Relaxed structures: Cmcm VB(111) on I4/mmm Ba4As2O(001)

6 cells of VB(111) on 4 of Ba4As2O(001), with [11-2] along [010]; the film is strained by +1.7% and −1.3% in the plane and +0.2% along its normal. The learned potential PET-MAD placed the film on the substrate, for up to three pairs of terminations. DFT then relaxed up to 6 Å on each side of the interface, with the rest of the substrate held and the rest of the film rigid, and the same atoms of each slab alone.

The interface (24 As, 72 B, 48 Ba, 12 O and 72 V atoms), relaxed in r2SCAN+rVV10:
228
Lattice="5.1361 0 0 0 20.5443 0 0 0 50.4" pbc="T T F"
Ba 0.001 0.014 7.093
Ba 0.001 5.15 7.093
Ba 0.001 10.286 7.093
Ba 0.001 15.422 7.093
As 2.565 2.566 7.826
As 2.565 7.702 7.826
As 2.565 12.838 7.826
As 2.565 17.974 7.826
O 0.003 0.004 9.657
O 0.003 5.14 9.657
O 0.003 10.276 9.657
O 0.003 15.412 9.657
Ba 2.565 0.003 10.069
Ba 5.133 2.574 10.073
Ba 2.565 5.139 10.069
Ba 5.133 7.71 10.073
Ba 2.565 10.275 10.069
Ba 5.133 12.846 10.073
Ba 2.565 15.411 10.069
Ba 5.133 17.982 10.073
As 2.568 2.568 12.563
As 2.568 7.704 12.563
As 2.568 12.84 12.563
As 2.568 17.976 12.563
Ba 0 0 13.242
Ba 0 5.136 13.242
Ba 0 10.272 13.242
Ba 0 15.408 13.242
Ba 2.568 2.568 15.823
Ba 2.568 7.704 15.823
Ba 2.568 12.84 15.823
Ba 2.568 17.976 15.823
As 0 0 16.502
As 0 5.136 16.502
As 0 10.272 16.502
As 0 15.408 16.502
Ba 2.568 0 18.843
Ba 0 2.568 18.843
O 2.568 2.568 18.843
Ba 2.568 5.136 18.843
Ba 0 7.704 18.843
O 2.568 7.704 18.843
Ba 2.568 10.272 18.843
Ba 0 12.84 18.843
O 2.568 12.84 18.843
Ba 2.568 15.408 18.843
Ba 0 17.976 18.843
O 2.568 17.976 18.843
As 0 0 21.184
As 0 5.136 21.184
As 0 10.272 21.184
As 0 15.408 21.184
Ba 2.568 2.568 21.863
Ba 2.568 7.704 21.863
Ba 2.568 12.84 21.863
Ba 2.568 17.976 21.863
Ba 0 0 24.444
Ba 0 5.136 24.444
Ba 0 10.272 24.444
Ba 0 15.408 24.444
As 2.568 2.568 25.123
As 2.568 7.704 25.123
As 2.568 12.84 25.123
As 2.568 17.976 25.123
Ba 2.55 15.416 27.002
O 5.131 5.145 27.171
Ba 5.108 7.691 27.194
O 5.103 10.386 27.234
Ba 5.111 2.562 27.263
Ba 2.537 10.343 27.309
O 5.07 20.439 27.337
Ba 2.496 20.506 27.366
Ba 2.561 5.113 27.509
O 0.031 15.388 27.645
Ba 4.911 12.856 28.17
Ba 4.871 17.986 28.166
As 2.633 2.657 29.677
As 2.779 7.608 29.732
Ba 0.267 9.556 30.026
Ba 0.06 0.617 30.219
Ba 0.015 5.141 30.23
Ba 1.328 15.582 30.314
As 2.192 12.143 30.501
As 2.226 18.72 30.487
B 2.229 13.188 32.347
B 2.212 20.021 32.313
B 4.778 16.481 32.447
B 4.775 2.813 32.515
B 2.144 6.172 32.475
V 3.009 8.247 32.476
V 3.013 1.561 32.586
B 4.72 9.626 32.552
V 0.469 11.766 32.595
V 0.493 18.555 32.557
V 3.093 15.176 32.742
V 0.444 4.9 32.836
V 3.089 17.865 32.932
V 3.034 4.158 33.044
B 3.815 6.263 33.041
B 1.259 9.675 33.041
V 3.063 11.005 32.953
B 3.864 20.029 33.003
V 0.511 0.765 33.101
B 1.255 2.86 33.102
V 0.49 7.57 33.076
B 3.866 13.129 33.088
V 0.493 14.438 33.103
B 1.286 16.526 33.078
B 3.906 0.679 34.436
B 3.892 7.529 34.433
B 1.356 10.935 34.416
B 1.371 17.801 34.409
B 1.357 4.079 34.524
B 3.927 14.355 34.497
V 4.684 9.633 34.644
V 2.14 13.039 34.604
V 4.723 16.489 34.639
V 2.135 19.911 34.575
V 4.684 2.78 34.672
V 2.114 6.225 34.661
V 2.181 2.07 35.047
V 4.726 5.509 35.038
V 2.168 8.922 35.019
V 4.757 12.337 35.018
V 2.195 15.774 35.029
V 4.753 19.198 34.993
B 0.382 0.75 35.23
B 2.952 4.182 35.234
B 0.364 7.607 35.226
B 2.957 11.019 35.179
B 0.4 14.445 35.239
B 2.97 17.88 35.168
B 0.457 2.001 36.513
B 3.018 5.438 36.517
B 0.458 8.858 36.503
B 3.027 12.277 36.487
B 0.463 15.706 36.509
B 3.031 19.132 36.475
V 3.795 0.69 36.668
V 1.229 4.117 36.7
V 3.794 7.551 36.678
V 1.236 10.969 36.661
V 3.804 14.388 36.68
V 1.241 17.82 36.654
V 3.854 3.404 37.09
V 1.28 6.827 37.081
V 3.852 10.252 37.074
V 1.294 13.666 37.085
V 3.855 17.101 37.074
V 1.288 20.514 37.078
B 2.064 2.084 37.257
B 4.633 5.508 37.257
B 2.064 8.932 37.257
B 4.633 12.356 37.257
B 2.064 15.78 37.257
B 4.633 19.204 37.257
B 2.129 3.342 38.545
B 4.697 6.766 38.545
B 2.129 10.19 38.545
B 4.697 13.614 38.545
B 2.129 17.038 38.545
B 4.697 20.462 38.545
V 0.34 2.021 38.716
V 2.908 5.446 38.716
V 0.34 8.87 38.716
V 2.908 12.294 38.716
V 0.34 15.718 38.716
V 2.908 19.142 38.716
V 2.963 1.307 39.124
V 0.395 4.731 39.124
V 2.963 8.155 39.124
V 0.395 11.579 39.124
V 2.963 15.004 39.124
V 0.395 18.427 39.124
B 3.737 3.416 39.294
B 1.169 6.84 39.294
B 3.737 10.264 39.294
B 1.169 13.688 39.294
B 3.737 17.112 39.294
B 1.169 20.536 39.294
B 1.243 1.247 40.581
B 3.811 4.671 40.581
B 1.243 8.095 40.581
B 3.811 11.519 40.581
B 1.243 14.943 40.581
B 3.811 18.367 40.581
V 2.018 3.358 40.769
V 4.586 6.783 40.769
V 2.018 10.207 40.769
V 4.586 13.631 40.769
V 2.018 17.055 40.769
V 4.586 20.479 40.769
V 4.641 2.633 41.154
V 2.073 6.057 41.154
V 4.641 9.481 41.154
V 2.073 12.905 41.154
V 4.641 16.329 41.154
V 2.073 19.753 41.154
B 2.843 1.334 41.341
B 0.274 4.758 41.341
B 2.843 8.182 41.341
B 0.274 11.606 41.341
B 2.843 15.03 41.341
B 0.274 18.454 41.341
B 2.933 2.563 42.742
B 0.365 5.987 42.742
B 2.933 9.412 42.742
B 0.365 12.835 42.742
B 2.933 16.26 42.742
B 0.365 19.684 42.742
V 1.118 1.26 42.753
V 3.686 4.685 42.753
V 1.118 8.109 42.753
V 3.686 11.533 42.753
V 1.118 14.957 42.753
V 3.686 18.381 42.753
V 3.728 0.536 43.126
V 1.159 3.96 43.126
V 3.728 7.384 43.126
V 1.159 10.808 43.126
V 3.728 14.232 43.126
V 1.159 17.656 43.126
B 4.584 2.633 43.34
B 2.016 6.057 43.34
B 4.584 9.481 43.34
B 2.016 12.905 43.34
B 4.584 16.329 43.34
B 2.016 19.754 43.34

The strained slab of Cmcm VB(111) alone (72 B and 72 V atoms), relaxed in r2SCAN+rVV10:
144
Lattice="5.1361 0 0 0 20.5443 0 0 0 24" pbc="T T F"
B 4.768 2.79 6.557
B 2.2 6.213 6.557
B 4.768 9.638 6.557
B 2.2 13.062 6.557
B 4.768 16.486 6.557
B 2.2 19.91 6.557
V 3.049 1.466 6.727
V 0.481 4.89 6.727
V 3.049 8.314 6.727
V 0.481 11.739 6.727
V 3.049 15.162 6.727
V 0.481 18.587 6.727
B 1.283 2.852 7.128
B 3.851 6.276 7.128
B 1.283 9.7 7.128
B 3.851 13.124 7.128
B 1.283 16.548 7.128
B 3.851 19.972 7.128
V 0.515 0.737 7.154
V 3.083 4.161 7.154
V 0.515 7.585 7.154
V 3.083 11.009 7.154
V 0.515 14.433 7.154
V 3.083 17.857 7.154
B 3.924 0.675 8.547
B 1.355 4.099 8.547
B 3.924 7.523 8.547
B 1.355 10.947 8.547
B 3.924 14.371 8.547
B 1.355 17.795 8.547
V 4.694 2.794 8.732
V 2.126 6.218 8.732
V 4.694 9.642 8.732
V 2.126 13.066 8.732
V 4.694 16.49 8.732
V 2.126 19.914 8.732
V 2.182 2.08 9.12
V 4.75 5.504 9.12
V 2.182 8.928 9.12
V 4.75 12.352 9.12
V 2.182 15.777 9.12
V 4.75 19.201 9.12
B 0.385 0.762 9.32
B 2.953 4.186 9.32
B 0.385 7.61 9.32
B 2.953 11.034 9.32
B 0.385 14.459 9.32
B 2.953 17.883 9.32
B 0.459 2.018 10.6
B 3.026 5.442 10.6
B 0.459 8.866 10.6
B 3.026 12.291 10.6
B 0.459 15.714 10.6
B 3.026 19.139 10.6
V 3.796 0.705 10.772
V 1.228 4.129 10.772
V 3.796 7.553 10.772
V 1.228 10.977 10.772
V 3.796 14.401 10.772
V 1.228 17.825 10.772
V 3.854 3.411 11.179
V 1.286 6.836 11.179
V 3.854 10.259 11.179
V 1.286 13.684 11.179
V 3.854 17.108 11.179
V 1.286 20.532 11.179
B 2.063 2.093 11.356
B 4.631 5.517 11.356
B 2.063 8.941 11.356
B 4.631 12.365 11.356
B 2.063 15.789 11.356
B 4.631 19.213 11.356
B 2.128 3.352 12.643
B 4.696 6.776 12.643
B 2.128 10.2 12.643
B 4.696 13.624 12.643
B 2.128 17.048 12.643
B 4.696 20.472 12.643
V 0.339 2.031 12.814
V 2.907 5.455 12.814
V 0.339 8.879 12.814
V 2.907 12.303 12.814
V 0.339 15.727 12.814
V 2.907 19.151 12.814
V 2.962 1.317 13.223
V 0.394 4.741 13.223
V 2.962 8.165 13.223
V 0.394 11.589 13.223
V 2.962 15.013 13.223
V 0.394 18.437 13.223
B 1.168 0.001 13.393
B 3.736 3.426 13.393
B 1.168 6.85 13.393
B 3.736 10.274 13.393
B 1.168 13.698 13.393
B 3.736 17.122 13.393
B 1.242 1.257 14.68
B 3.81 4.681 14.68
B 1.242 8.105 14.68
B 3.81 11.529 14.68
B 1.242 14.953 14.68
B 3.81 18.377 14.68
V 2.017 3.368 14.868
V 4.585 6.792 14.868
V 2.017 10.216 14.868
V 4.585 13.64 14.868
V 2.017 17.064 14.868
V 4.585 20.488 14.868
V 4.64 2.642 15.253
V 2.072 6.066 15.253
V 4.64 9.49 15.253
V 2.072 12.914 15.253
V 4.64 16.338 15.253
V 2.072 19.762 15.253
B 2.841 1.343 15.439
B 0.273 4.767 15.439
B 2.841 8.191 15.439
B 0.273 11.615 15.439
B 2.841 15.039 15.439
B 0.273 18.463 15.439
B 2.932 2.573 16.841
B 0.364 5.997 16.841
B 2.932 9.421 16.841
B 0.364 12.845 16.841
B 2.932 16.269 16.841
B 0.364 19.693 16.841
V 1.117 1.27 16.852
V 3.685 4.694 16.852
V 1.117 8.118 16.852
V 3.685 11.542 16.852
V 1.117 14.966 16.852
V 3.685 18.39 16.852
V 3.726 0.545 17.225
V 1.158 3.969 17.225
V 3.726 7.393 17.225
V 1.158 10.817 17.225
V 3.726 14.241 17.225
V 1.158 17.665 17.225
B 4.583 2.643 17.439
B 2.015 6.067 17.439
B 4.583 9.491 17.439
B 2.015 12.915 17.439
B 4.583 16.339 17.439
B 2.015 19.763 17.439
